Relaxed structures from a DFT study of Cl substituting for Al at the Σ11 (113)[1-10] symmetric tilt grain boundary in L12 Al3Sc

They can include metastable forms and reference structures, such as a clean host or a free molecule. Learned potentials proposed many of the starting structures, and made any amorphous part.

A periodic cell (Al131ClSc44), relaxed in r2SCAN with the first 24 atoms held:
176
Lattice="11.5587 0 0 -2.8897 9.5839 0 0 0 27.6791" pbc="T T T"
Al 4.335 4.705 0
Al 10.114 4.705 0
Sc 1.445 4.833 0
Sc 7.224 4.833 0
Al 0.033 9.565 0
Al 2.856 9.565 0
Al 5.812 9.565 0
Al 8.636 9.565 0
Al -0.01 2.573 1.354
Al 2.9 2.573 1.354
Al 5.769 2.573 1.354
Al 8.679 2.573 1.354
Al 1.445 7.404 1.386
Al 7.224 7.404 1.386
Sc -1.445 7.397 1.471
Sc 4.335 7.397 1.471
Sc -1.445 7.397 26.208
Sc 4.335 7.397 26.208
Al -0.01 2.573 26.325
Al 2.9 2.573 26.325
Al 5.769 2.573 26.325
Al 8.679 2.573 26.325
Al 1.445 7.404 26.293
Al 7.224 7.404 26.293
Al 0.007 5.19 2.549
Al 2.882 5.189 2.547
Al 5.788 5.189 2.549
Al 8.663 5.19 2.548
Sc 4.333 0.41 2.608
Sc 10.114 0.412 2.61
Al 1.444 0.466 2.554
Al 7.224 0.466 2.552
Sc 1.445 3.047 3.828
Al 4.335 3.049 3.798
Sc 7.225 3.048 3.827
Al 10.114 3.051 3.801
Al 0.002 7.843 3.847
Al 2.887 7.845 3.847
Al 5.782 7.845 3.847
Al 8.665 7.844 3.848
Sc -1.444 5.661 5.035
Al 1.444 5.667 5.041
Sc 4.335 5.66 5.029
Al 7.225 5.668 5.043
Al 0.001 0.875 5.058
Al 2.885 0.872 5.056
Al 5.783 0.873 5.054
Al 8.667 0.875 5.057
Al -0.005 3.491 6.289
Al 2.89 3.491 6.286
Al 5.78 3.493 6.286
Al 8.674 3.493 6.29
Al -1.445 8.274 6.302
Sc 1.444 8.28 6.296
Al 4.335 8.274 6.299
Sc 7.223 8.284 6.299
Sc 1.439 1.305 7.516
Al 4.334 1.311 7.503
Sc 7.23 1.308 7.513
Al 10.113 1.318 7.517
Al -0.003 6.097 7.526
Al 2.893 6.102 7.52
Al 5.777 6.104 7.521
Al 8.67 6.099 7.529
Sc 4.335 3.923 8.749
Al 1.437 3.926 8.761
Al 7.231 3.929 8.761
Sc 10.113 3.93 8.784
Al 0.001 8.712 8.759
Al 2.892 8.71 8.752
Al 5.782 8.718 8.761
Al 8.663 8.72 8.771
Al 2.874 1.739 9.942
Al 5.791 1.738 9.94
Al 0.007 1.759 9.981
Al 8.664 1.759 9.98
Al -1.445 6.545 10.029
Sc 1.443 6.545 9.993
Al 4.334 6.538 10.039
Sc 7.224 6.551 9.998
Al 2.831 4.364 11.157
Al 5.835 4.366 11.158
Sc -1.437 9.191 11.222
Sc 4.327 9.2 11.209
Al 0.004 4.417 11.288
Al 8.666 4.419 11.288
Al 1.446 9.104 11.281
Al 7.223 9.133 11.288
Sc 4.33 2.167 12.301
Al 1.439 2.196 12.443
Al 7.231 2.207 12.443
Sc 10.117 2.212 12.363
Al -0.016 7.01 12.486
Al 8.687 7.016 12.486
Al 2.898 7.055 12.498
Al 5.77 7.065 12.498
Al 0.035 0.039 13.839
Al 2.872 0.038 13.838
Al 5.807 0.067 13.84
Al 8.621 0.066 13.838
Cl 4.332 4.146 13.84
Sc 1.547 4.769 13.839
Sc 7.126 4.786 13.839
Al -1.444 4.882 13.838
Al 1.437 2.195 15.231
Al 7.229 2.206 15.234
Al -0.017 7.009 15.191
Al 8.687 7.017 15.192
Al 2.899 7.054 15.18
Al 5.768 7.065 15.179
Sc 10.115 2.212 15.315
Sc 4.329 2.166 15.378
Al 0.006 4.416 16.389
Al 8.666 4.419 16.39
Al 1.446 9.103 16.395
Al 7.222 9.131 16.388
Al 2.831 4.365 16.521
Al 5.836 4.364 16.52
Sc -1.438 9.191 16.455
Sc 4.326 9.2 16.469
Al -1.445 6.546 17.649
Al 4.334 6.538 17.639
Al 2.874 1.737 17.737
Al 5.789 1.737 17.738
Al 0.007 1.758 17.696
Al 8.665 1.758 17.698
Sc 1.445 6.545 17.685
Sc 7.224 6.55 17.679
Al 1.437 3.925 18.918
Sc 4.334 3.923 18.928
Al 7.232 3.928 18.916
Sc 10.114 3.929 18.893
Al -0.001 8.711 18.918
Al 2.891 8.709 18.926
Al 5.781 8.716 18.916
Al 8.664 8.718 18.908
Al 8.67 6.099 20.15
Sc 1.439 1.306 20.162
Al 4.334 1.311 20.176
Sc 7.229 1.307 20.165
Al 10.114 1.317 20.161
Al -0.003 6.097 20.151
Al 2.893 6.103 20.159
Al 5.777 6.103 20.156
Al -0.005 3.491 21.388
Al 2.888 3.492 21.392
Al 5.78 3.492 21.392
Al 8.674 3.492 21.389
Al -1.447 8.273 21.375
Sc 1.445 8.28 21.383
Al 4.335 8.274 21.379
Sc 7.223 8.282 21.379
Al 0.002 0.873 22.62
Al 2.886 0.872 22.622
Al 5.783 0.873 22.624
Al 8.668 0.875 22.622
Sc -1.445 5.661 22.643
Al 1.444 5.667 22.638
Sc 4.334 5.66 22.649
Al 7.225 5.668 22.635
Al 0.001 7.844 23.831
Al 2.888 7.844 23.832
Al 5.781 7.846 23.831
Al 8.666 7.843 23.831
Sc 1.444 3.047 23.851
Al 4.334 3.048 23.881
Sc 7.224 3.048 23.851
Al 10.113 3.05 23.877
Sc 4.334 0.41 25.07
Sc 10.115 0.411 25.069
Al 1.445 0.466 25.126
Al 7.224 0.466 25.128
Al 0.007 5.189 25.129
Al 2.88 5.191 25.131
Al 5.788 5.189 25.13
Al 8.66 5.191 25.13

A periodic cell (Al131ClSc44), relaxed in r2SCAN with the first 24 atoms held:
176
Lattice="11.5587 0 0 -2.8897 9.5839 0 0 0 27.6791" pbc="T T T"
Al 4.335 4.705 0
Al 10.114 4.705 0
Sc 1.445 4.833 0
Sc 7.224 4.833 0
Al 0.033 9.565 0
Al 2.856 9.565 0
Al 5.812 9.565 0
Al 8.636 9.565 0
Al -0.01 2.573 1.354
Al 2.9 2.573 1.354
Al 5.769 2.573 1.354
Al 8.679 2.573 1.354
Al 1.445 7.404 1.386
Al 7.224 7.404 1.386
Sc -1.445 7.397 1.471
Sc 4.335 7.397 1.471
Sc -1.445 7.397 26.208
Sc 4.335 7.397 26.208
Al -0.01 2.573 26.325
Al 2.9 2.573 26.325
Al 5.769 2.573 26.325
Al 8.679 2.573 26.325
Al 1.445 7.404 26.293
Al 7.224 7.404 26.293
Al 2.883 5.193 2.549
Al 5.787 5.194 2.55
Sc 4.335 0.416 2.613
Sc 10.113 0.417 2.612
Al 1.445 0.469 2.553
Al 7.224 0.471 2.552
Al 0.009 5.193 2.551
Al 8.66 5.195 2.551
Sc 1.445 3.057 3.83
Al 4.336 3.06 3.806
Sc 7.225 3.057 3.835
Al 10.114 3.059 3.806
Al 0.004 7.851 3.847
Al 2.889 7.853 3.847
Al 5.78 7.852 3.846
Al 8.666 7.851 3.847
Sc -1.445 5.675 5.038
Al 1.446 5.68 5.041
Sc 4.337 5.676 5.034
Al 7.224 5.68 5.043
Al 0.001 0.886 5.056
Al 2.888 0.887 5.057
Al 5.79 0.885 5.057
Al 8.661 0.883 5.057
Al 0.002 3.517 6.295
Al 2.89 3.521 6.295
Al 5.779 3.512 6.301
Al 8.672 3.51 6.301
Al -1.445 8.287 6.303
Sc 1.449 8.294 6.294
Al 4.337 8.292 6.31
Sc 7.221 8.291 6.296
Sc 1.447 1.33 7.503
Al 4.349 1.339 7.494
Sc 7.226 1.332 7.533
Al 10.101 1.337 7.49
Al 0.002 6.12 7.526
Al 2.89 6.121 7.524
Al 5.779 6.125 7.534
Al 8.671 6.123 7.535
Al 1.444 3.946 8.799
Al 7.227 3.95 8.802
Sc 4.341 3.964 8.795
Sc 10.108 3.962 8.793
Al -0.009 8.734 8.759
Al 8.671 8.733 8.761
Al 2.88 8.759 8.77
Al 5.801 8.759 8.77
Al -0.078 1.728 9.825
Al 2.966 1.733 9.829
Al 5.796 1.788 10.011
Al 8.66 1.786 10.01
Al -1.461 6.623 10.023
Sc 1.444 6.597 10
Al 4.353 6.61 10.009
Sc 7.227 6.574 10.008
Al -0.087 4.598 11.224
Al 2.975 4.593 11.225
Sc 4.344 9.218 11.226
Al 5.797 4.403 11.301
Al 8.658 4.408 11.301
Al 1.432 9.178 11.282
Al 7.241 9.162 11.29
Sc -1.451 9.321 11.285
Sc 4.148 2.224 12.366
Sc 10.311 2.216 12.36
Cl 1.446 2.281 12.379
Al 7.233 2.188 12.514
Al 5.772 7.035 12.492
Al 8.693 7.023 12.485
Al -0.011 7.07 12.49
Al 2.884 7.08 12.502
Al 5.825 0.033 13.842
Al 8.625 0.031 13.841
Sc 1.449 4.689 13.789
Al -1.434 4.865 13.816
Al 4.323 4.863 13.824
Sc 7.221 4.755 13.857
Al 8.631 9.497 13.947
Al 0.037 9.496 13.952
Al -0.005 6.964 15.2
Al 2.902 6.981 15.197
Al 5.759 7.002 15.197
Al 8.68 6.984 15.202
Al 1.441 2.132 15.291
Sc 4.354 2.162 15.333
Al 7.218 2.183 15.273
Sc 10.085 2.173 15.327
Al 0.013 4.365 16.39
Al 2.88 4.37 16.389
Al 5.778 4.382 16.403
Al 8.659 4.379 16.408
Al 1.451 9.089 16.421
Al 7.215 9.098 16.42
Sc -1.444 9.137 16.485
Sc 4.331 9.159 16.471
Al 0.002 1.719 17.711
Al 2.887 1.715 17.714
Al 5.777 1.724 17.709
Al 8.665 1.725 17.708
Al -1.443 6.514 17.662
Sc 1.449 6.508 17.678
Al 4.33 6.517 17.661
Sc 7.219 6.517 17.678
Al 1.445 3.896 18.895
Sc 4.331 3.908 18.891
Al 7.221 3.906 18.898
Sc 10.114 3.91 18.888
Al 0.003 8.686 18.919
Al 2.888 8.688 18.921
Al 5.778 8.692 18.92
Al 8.663 8.691 18.919
Sc 1.445 1.289 20.159
Al 4.334 1.299 20.166
Sc 7.223 1.29 20.153
Al 10.113 1.301 20.167
Al 0.001 6.074 20.152
Al 2.891 6.077 20.152
Al 5.775 6.079 20.151
Al 8.667 6.076 20.152
Al -0.002 3.479 21.381
Al 2.89 3.479 21.382
Al 5.778 3.481 21.382
Al 8.668 3.481 21.383
Al -1.446 8.256 21.375
Sc 1.443 8.264 21.38
Al 4.334 8.257 21.374
Sc 7.223 8.265 21.379
Al 0.002 0.864 22.619
Al 2.888 0.864 22.618
Al 5.782 0.864 22.618
Al 8.666 0.864 22.618
Sc -1.446 5.649 22.644
Sc 4.333 5.65 22.645
Al 1.445 5.654 22.634
Al 7.223 5.655 22.635
Sc 1.444 3.041 23.848
Sc 7.224 3.042 23.848
Al 0.002 7.836 23.83
Al 2.888 7.836 23.83
Al 5.781 7.838 23.83
Al 8.665 7.836 23.83
Al 4.335 3.041 23.872
Al 10.112 3.042 23.873
Sc 4.335 0.407 25.067
Sc 10.114 0.408 25.068
Al 1.445 0.463 25.126
Al 7.224 0.464 25.126
Al 0.007 5.185 25.128
Al 2.882 5.186 25.129
Al 5.788 5.186 25.129
Al 8.66 5.188 25.129

A periodic cell (Al131ClSc44), relaxed in r2SCAN with the first 24 atoms held:
176
Lattice="11.5587 0 0 -2.8897 9.5839 0 0 0 27.6791" pbc="T T T"
Al 4.335 4.705 0
Al 10.114 4.705 0
Sc 1.445 4.833 0
Sc 7.224 4.833 0
Al 0.033 9.565 0
Al 2.856 9.565 0
Al 5.812 9.565 0
Al 8.636 9.565 0
Al -0.01 2.573 1.354
Al 2.9 2.573 1.354
Al 5.769 2.573 1.354
Al 8.679 2.573 1.354
Al 1.445 7.404 1.386
Al 7.224 7.404 1.386
Sc -1.445 7.397 1.471
Sc 4.335 7.397 1.471
Sc -1.445 7.397 26.208
Sc 4.335 7.397 26.208
Al -0.01 2.573 26.325
Al 2.9 2.573 26.325
Al 5.769 2.573 26.325
Al 8.679 2.573 26.325
Al 1.445 7.404 26.293
Al 7.224 7.404 26.293
Al 0.01 5.192 2.546
Al 2.882 5.192 2.546
Al 5.787 5.191 2.548
Al 8.662 5.191 2.547
Sc 4.334 0.416 2.613
Sc 10.113 0.416 2.611
Al 1.445 0.47 2.554
Al 7.224 0.47 2.553
Sc 1.447 3.057 3.83
Al 4.336 3.058 3.8
Sc 7.224 3.057 3.832
Al 10.114 3.059 3.8
Al 0.008 7.847 3.839
Al 2.883 7.847 3.84
Al 5.78 7.85 3.844
Al 8.668 7.851 3.844
Sc -1.441 5.67 5.027
Al 1.446 5.678 5.044
Sc 4.332 5.667 5.03
Al 7.224 5.675 5.044
Al -0.001 0.896 5.058
Al 2.889 0.887 5.059
Al 5.781 0.885 5.059
Al 8.671 0.894 5.06
Al -0.003 3.511 6.291
Al 2.894 3.515 6.301
Al 5.778 3.515 6.302
Al 8.674 3.512 6.293
Al -1.429 8.288 6.276
Sc 1.445 8.294 6.293
Al 4.32 8.287 6.274
Sc 7.225 8.295 6.285
Sc 1.458 1.334 7.52
Al 4.337 1.334 7.532
Sc 7.213 1.332 7.519
Al 10.113 1.335 7.534
Al -0.008 6.13 7.533
Al 2.905 6.133 7.534
Al 5.785 6.112 7.527
Al 8.659 6.11 7.525
Al 5.688 8.701 8.617
Al 8.76 8.702 8.62
Al 1.462 3.977 8.766
Sc 4.338 3.962 8.803
Al 7.209 3.992 8.78
Sc 10.113 3.976 8.789
Al 0.021 8.742 8.777
Al 2.873 8.741 8.777
Al 0.094 1.898 9.91
Al 8.572 1.908 9.909
Al 2.902 1.747 9.992
Al 5.771 1.754 9.991
Sc 1.446 6.566 10.014
Al 4.35 6.57 10.049
Al -1.459 6.57 10.05
Sc 7.223 6.657 10.06
Cl 7.223 9.228 11.041
Sc -1.543 9.179 11.231
Sc 4.436 9.186 11.227
Al -0.01 4.409 11.303
Al 2.878 4.404 11.29
Al 5.81 4.401 11.287
Al 8.661 4.407 11.299
Al 1.445 9.134 11.294
Sc 10.115 2.055 12.282
Sc 4.334 2.192 12.38
Al 1.427 2.166 12.46
Al 7.246 2.164 12.468
Al 0.009 7.018 12.5
Al 2.879 7.024 12.499
Al 8.729 6.943 12.6
Al 5.73 6.955 12.599
Al -1.439 4.834 13.84
Al 4.329 4.871 13.848
Al 2.875 0.01 13.854
Al 5.79 0.006 13.856
Sc 1.445 4.734 13.852
Sc 7.224 4.715 13.876
Al -2.808 9.543 13.954
Al 5.694 9.537 13.951
Al 1.449 2.164 15.244
Al -0.011 6.999 15.201
Al 2.894 7.002 15.204
Sc 4.331 2.192 15.329
Al 7.211 2.152 15.252
Sc 10.107 2.161 15.277
Al 5.764 6.975 15.267
Al 8.685 6.973 15.266
Al -0.001 4.375 16.399
Al 2.877 4.388 16.409
Al 5.788 4.373 16.425
Al 8.666 4.363 16.418
Al 1.442 9.106 16.41
Al 7.223 9.104 16.432
Sc -1.435 9.159 16.491
Sc 4.321 9.155 16.494
Al -0.006 1.732 17.7
Al 2.883 1.731 17.707
Al 5.779 1.728 17.709
Al 8.673 1.727 17.703
Al -1.441 6.514 17.669
Sc 1.442 6.523 17.688
Al 4.329 6.518 17.675
Sc 7.225 6.511 17.713
Al 1.44 3.906 18.901
Sc 4.331 3.908 18.892
Al 7.225 3.901 18.909
Sc 10.114 3.91 18.9
Al 0.004 8.698 18.922
Al 2.882 8.698 18.923
Al 5.783 8.697 18.928
Al 8.663 8.698 18.928
Sc 1.442 1.295 20.157
Al 4.332 1.303 20.169
Sc 7.224 1.294 20.157
Al 10.114 1.301 20.163
Al 0 6.079 20.158
Al 2.888 6.08 20.158
Al 5.776 6.078 20.162
Al 8.67 6.078 20.163
Al -0.001 3.481 21.386
Al 2.888 3.482 21.385
Al 5.776 3.479 21.387
Al 8.671 3.479 21.388
Al -1.446 8.262 21.378
Sc 1.444 8.269 21.382
Al 4.333 8.261 21.379
Sc 7.223 8.268 21.384
Al 0.002 0.866 22.619
Al 2.886 0.867 22.619
Al 5.781 0.867 22.619
Al 8.666 0.867 22.619
Sc -1.445 5.651 22.648
Al 1.444 5.657 22.638
Sc 4.333 5.651 22.648
Al 7.223 5.657 22.64
Al 0.001 7.839 23.831
Al 2.887 7.838 23.832
Al 5.781 7.838 23.832
Al 8.666 7.837 23.832
Sc 1.444 3.042 23.85
Al 4.334 3.042 23.875
Sc 7.223 3.042 23.851
Al 10.113 3.043 23.875
Sc 4.334 0.408 25.067
Sc 10.114 0.408 25.068
Al 1.444 0.463 25.126
Al 7.224 0.463 25.127
Al 0.008 5.186 25.129
Al 2.88 5.188 25.13
Al 5.787 5.185 25.129
Al 8.66 5.187 25.13

A periodic cell (Al131ClSc44), relaxed in r2SCAN with the first 24 atoms held:
176
Lattice="11.5587 0 0 -2.8897 9.5839 0 0 0 27.6791" pbc="T T T"
Al 4.335 4.705 0
Al 10.114 4.705 0
Sc 1.445 4.833 0
Sc 7.224 4.833 0
Al 0.033 9.565 0
Al 2.856 9.565 0
Al 5.812 9.565 0
Al 8.636 9.565 0
Al -0.01 2.573 1.354
Al 2.9 2.573 1.354
Al 5.769 2.573 1.354
Al 8.679 2.573 1.354
Al 1.445 7.404 1.386
Al 7.224 7.404 1.386
Sc -1.445 7.397 1.471
Sc 4.335 7.397 1.471
Sc -1.445 7.397 26.208
Sc 4.335 7.397 26.208
Al -0.01 2.573 26.325
Al 2.9 2.573 26.325
Al 5.769 2.573 26.325
Al 8.679 2.573 26.325
Al 1.445 7.404 26.293
Al 7.224 7.404 26.293
Al 5.79 5.191 2.549
Sc 4.339 0.415 2.613
Sc 10.116 0.414 2.612
Al 1.448 0.47 2.556
Al 7.228 0.467 2.556
Al 0.011 5.192 2.551
Al 2.886 5.191 2.55
Al 8.665 5.191 2.552
Sc 1.449 3.055 3.833
Al 4.339 3.055 3.804
Sc 7.227 3.052 3.832
Al 10.118 3.055 3.806
Al 0.008 7.851 3.849
Al 2.892 7.851 3.849
Al 5.786 7.85 3.847
Al 8.672 7.85 3.847
Sc -1.436 5.67 5.035
Al 1.452 5.676 5.047
Sc 4.343 5.669 5.034
Al 7.233 5.674 5.036
Al 0.008 0.886 5.061
Al 2.894 0.885 5.063
Al 5.79 0.882 5.067
Al 8.674 0.883 5.062
Al 0.007 3.509 6.301
Al 2.902 3.506 6.298
Al 5.787 3.502 6.297
Al 8.683 3.503 6.301
Al -1.436 8.285 6.299
Sc 1.455 8.293 6.303
Al 4.346 8.283 6.308
Sc 7.234 8.291 6.293
Sc 1.45 1.328 7.522
Al 4.345 1.324 7.534
Sc 7.239 1.32 7.53
Al 10.126 1.329 7.52
Al 0.011 6.114 7.533
Al 2.893 6.107 7.53
Al 5.784 6.11 7.524
Al 8.684 6.107 7.524
Al -0.002 8.723 8.742
Sc 4.355 3.934 8.781
Al 7.242 3.935 8.777
Sc 10.133 3.948 8.802
Al 1.456 3.964 8.786
Al 2.91 8.725 8.768
Al 5.811 8.734 8.751
Al 8.677 8.729 8.756
Al 0.016 1.764 9.975
Al 2.857 1.821 9.98
Al 5.817 1.775 9.987
Al 8.682 1.767 9.986
Al 4.38 6.533 9.96
Al -1.442 6.553 10.006
Sc 1.473 6.595 10.038
Sc 7.234 6.551 9.986
Al 1.366 9.315 11.131
Al 7.25 9.15 11.247
Sc -1.433 9.193 11.202
Sc 4.365 9.18 11.209
Al 0.047 4.444 11.304
Al 2.9 4.429 11.297
Al 5.793 4.409 11.277
Al 8.674 4.411 11.286
Al 1.454 2.189 12.45
Sc 4.343 2.242 12.371
Al 7.251 2.186 12.448
Sc 10.146 2.212 12.364
Al -0.176 6.994 12.517
Al 5.927 7.022 12.484
Al 8.672 7.008 12.474
Cl 2.745 7.736 12.565
Al 0.024 0.011 13.828
Al 2.835 0.035 13.818
Al 8.638 0.029 13.838
Sc 7.185 4.741 13.845
Al 5.851 0.217 13.934
Sc 1.394 4.7 13.881
Al 4.288 4.843 13.893
Al 10.063 4.854 13.85
Al 1.412 2.156 15.234
Al 0.003 6.98 15.184
Al 5.712 6.99 15.161
Al 8.664 6.999 15.182
Sc 4.302 2.167 15.34
Al 7.214 2.22 15.283
Sc 10.087 2.181 15.314
Al 2.929 6.903 15.258
Al -0.015 4.381 16.406
Al 2.848 4.353 16.435
Al 5.749 4.389 16.402
Al 8.635 4.394 16.398
Al 1.439 9.088 16.386
Al 7.205 9.106 16.385
Sc -1.457 9.154 16.449
Sc 4.317 9.162 16.446
Al -0.016 1.724 17.695
Al 2.869 1.719 17.709
Al 5.764 1.726 17.709
Al 8.653 1.729 17.703
Al -1.463 6.529 17.657
Sc 1.425 6.518 17.705
Al 4.311 6.521 17.677
Sc 7.202 6.534 17.667
Al 1.429 3.902 18.904
Sc 4.322 3.904 18.905
Al 7.209 3.914 18.895
Sc 10.098 3.917 18.883
Al -0.015 8.696 18.914
Al 2.871 8.704 18.914
Al 5.767 8.703 18.906
Al 8.648 8.701 18.907
Al 5.769 6.084 20.149
Al 8.657 6.085 20.147
Sc 1.429 1.293 20.152
Al 4.322 1.301 20.166
Sc 7.212 1.3 20.153
Al 10.099 1.306 20.158
Al -0.015 6.08 20.156
Al 2.879 6.082 20.154
Al -0.015 3.482 21.381
Al 2.88 3.481 21.384
Al 5.77 3.484 21.383
Al 8.658 3.487 21.379
Al -1.458 8.261 21.368
Sc 1.433 8.269 21.377
Al 4.324 8.263 21.367
Sc 7.212 8.272 21.373
Al -0.005 0.866 22.615
Al 2.879 0.867 22.616
Al 5.775 0.867 22.616
Al 8.658 0.868 22.613
Sc -1.453 5.654 22.644
Al 1.435 5.658 22.638
Sc 4.327 5.653 22.641
Al 7.217 5.66 22.632
Sc 1.439 3.042 23.849
Sc 7.219 3.044 23.848
Al -0.004 7.84 23.829
Al 2.882 7.839 23.83
Al 5.776 7.84 23.827
Al 8.66 7.838 23.828
Al 4.329 3.044 23.872
Al 10.108 3.044 23.872
Sc 4.331 0.409 25.066
Sc 10.11 0.408 25.065
Al 1.441 0.464 25.124
Al 7.22 0.464 25.124
Al 0.005 5.187 25.127
Al 2.878 5.188 25.128
Al 5.784 5.187 25.126
Al 8.657 5.188 25.128

A periodic cell (Al131ClSc44), relaxed in r2SCAN with the first 24 atoms held:
176
Lattice="11.5587 0 0 -2.8897 9.5839 0 0 0 27.6791" pbc="T T T"
Al 4.335 4.705 0
Al 10.114 4.705 0
Sc 1.445 4.833 0
Sc 7.224 4.833 0
Al 0.033 9.565 0
Al 2.856 9.565 0
Al 5.812 9.565 0
Al 8.636 9.565 0
Al -0.01 2.573 1.354
Al 2.9 2.573 1.354
Al 5.769 2.573 1.354
Al 8.679 2.573 1.354
Al 1.445 7.404 1.386
Al 7.224 7.404 1.386
Sc -1.445 7.397 1.471
Sc 4.335 7.397 1.471
Sc -1.445 7.397 26.208
Sc 4.335 7.397 26.208
Al -0.01 2.573 26.325
Al 2.9 2.573 26.325
Al 5.769 2.573 26.325
Al 8.679 2.573 26.325
Al 1.445 7.404 26.293
Al 7.224 7.404 26.293
Al 0.008 5.188 2.549
Al 2.882 5.19 2.549
Al 5.787 5.189 2.548
Al 8.662 5.19 2.547
Sc 4.333 0.413 2.611
Sc 10.114 0.412 2.61
Al 1.445 0.467 2.553
Al 7.224 0.466 2.552
Sc 1.445 3.049 3.832
Sc 7.224 3.049 3.827
Al 10.115 3.049 3.802
Al 4.334 3.051 3.804
Al 0.004 7.845 3.845
Al 2.884 7.845 3.845
Al 5.783 7.845 3.841
Al 8.669 7.846 3.844
Sc -1.443 5.661 5.032
Al 1.446 5.668 5.042
Sc 4.336 5.664 5.031
Al 7.226 5.666 5.035
Al 0.005 0.876 5.058
Al 2.886 0.878 5.061
Al 5.779 0.88 5.056
Al 8.667 0.877 5.056
Al 0.001 3.493 6.297
Al 2.89 3.498 6.296
Al 5.775 3.494 6.289
Al 8.675 3.491 6.29
Al -1.441 8.275 6.297
Sc 1.445 8.284 6.294
Al 4.331 8.277 6.293
Sc 7.224 8.279 6.28
Sc 1.445 1.311 7.53
Al 4.333 1.321 7.515
Sc 7.221 1.314 7.513
Al 10.114 1.309 7.514
Al 0.001 6.1 7.522
Al 2.889 6.1 7.524
Al 5.778 6.098 7.518
Al 8.673 6.096 7.519
Al 5.769 8.705 8.726
Al 8.676 8.702 8.734
Al 1.45 3.928 8.787
Sc 4.333 3.936 8.787
Al 7.226 3.928 8.768
Sc 10.119 3.921 8.779
Al 0.003 8.716 8.759
Al 2.881 8.719 8.754
Al 0.007 1.739 9.986
Al 2.898 1.744 9.975
Al 8.657 1.748 9.957
Al 5.783 1.751 9.967
Al -1.44 6.536 9.998
Sc 1.442 6.55 9.998
Al 4.331 6.544 10.011
Sc 7.226 6.535 9.981
Al 7.181 9.13 11.087
Sc -1.458 9.176 11.222
Sc 4.319 9.178 11.203
Al -0.011 4.422 11.272
Al 2.879 4.408 11.281
Al 5.786 4.408 11.271
Al 8.662 4.389 11.268
Al 1.428 9.133 11.264
Sc 10.113 2.194 12.324
Al 1.504 2.244 12.431
Sc 4.372 2.213 12.35
Al 7.238 2.175 12.448
Al 8.706 6.909 12.454
Al -0.034 7.029 12.487
Al 2.889 7.021 12.482
Al 5.76 7.013 12.474
Al 5.677 0.029 13.839
Al 2.867 0.068 13.837
Cl 10.757 0.241 13.841
Sc 7.215 4.748 13.839
Sc 1.422 4.779 13.839
Al 10.108 4.803 13.838
Al 4.328 4.897 13.838
Al 5.46 9.452 13.839
Al 1.496 2.246 15.247
Al 7.229 2.175 15.227
Al 8.705 6.909 15.223
Al -0.038 7.028 15.189
Al 2.887 7.021 15.196
Al 5.758 7.012 15.203
Sc 4.363 2.212 15.328
Sc 10.105 2.194 15.354
Al -0.014 4.421 16.405
Al 2.876 4.409 16.396
Al 5.784 4.407 16.406
Al 8.66 4.39 16.41
Al 1.424 9.132 16.412
Sc -1.463 9.175 16.455
Sc 4.315 9.179 16.474
Al 7.176 9.13 16.59
Al 0.002 1.738 17.691
Al 2.895 1.742 17.704
Al 8.654 1.747 17.722
Al 5.78 1.752 17.71
Al -1.442 6.536 17.68
Sc 1.44 6.549 17.68
Al 4.329 6.544 17.667
Sc 7.225 6.535 17.696
Al 1.447 3.926 18.89
Sc 4.332 3.935 18.89
Al 7.223 3.928 18.91
Sc 10.118 3.921 18.899
Al -0.001 8.715 18.918
Al 2.878 8.719 18.924
Al 8.673 8.703 18.944
Al 5.766 8.704 18.951
Sc 1.442 1.311 20.148
Al 4.33 1.321 20.164
Sc 7.219 1.313 20.166
Al 10.112 1.309 20.165
Al -0.001 6.099 20.156
Al 2.888 6.098 20.154
Al 5.778 6.097 20.16
Al 8.671 6.095 20.16
Al -0.002 3.493 21.381
Al 2.888 3.497 21.382
Al 5.773 3.494 21.389
Al 8.673 3.491 21.389
Al -1.443 8.274 21.38
Sc 1.443 8.284 21.384
Al 4.33 8.276 21.385
Sc 7.223 8.278 21.399
Al 0.004 0.876 22.62
Al 2.886 0.878 22.618
Al 5.778 0.879 22.622
Al 8.667 0.878 22.622
Sc -1.445 5.661 22.647
Al 1.445 5.667 22.637
Sc 4.335 5.663 22.647
Al 7.224 5.665 22.643
Sc 1.444 3.049 23.847
Al 0.003 7.845 23.833
Al 2.884 7.843 23.834
Al 5.782 7.845 23.836
Al 8.669 7.845 23.835
Sc 7.223 3.049 23.852
Al 10.114 3.049 23.877
Al 4.332 3.05 23.875
Sc 4.333 0.413 25.068
Sc 10.114 0.411 25.069
Al 1.444 0.467 25.126
Al 7.223 0.467 25.128
Al 0.008 5.188 25.13
Al 2.88 5.19 25.13
Al 5.787 5.189 25.13
Al 8.661 5.19 25.131
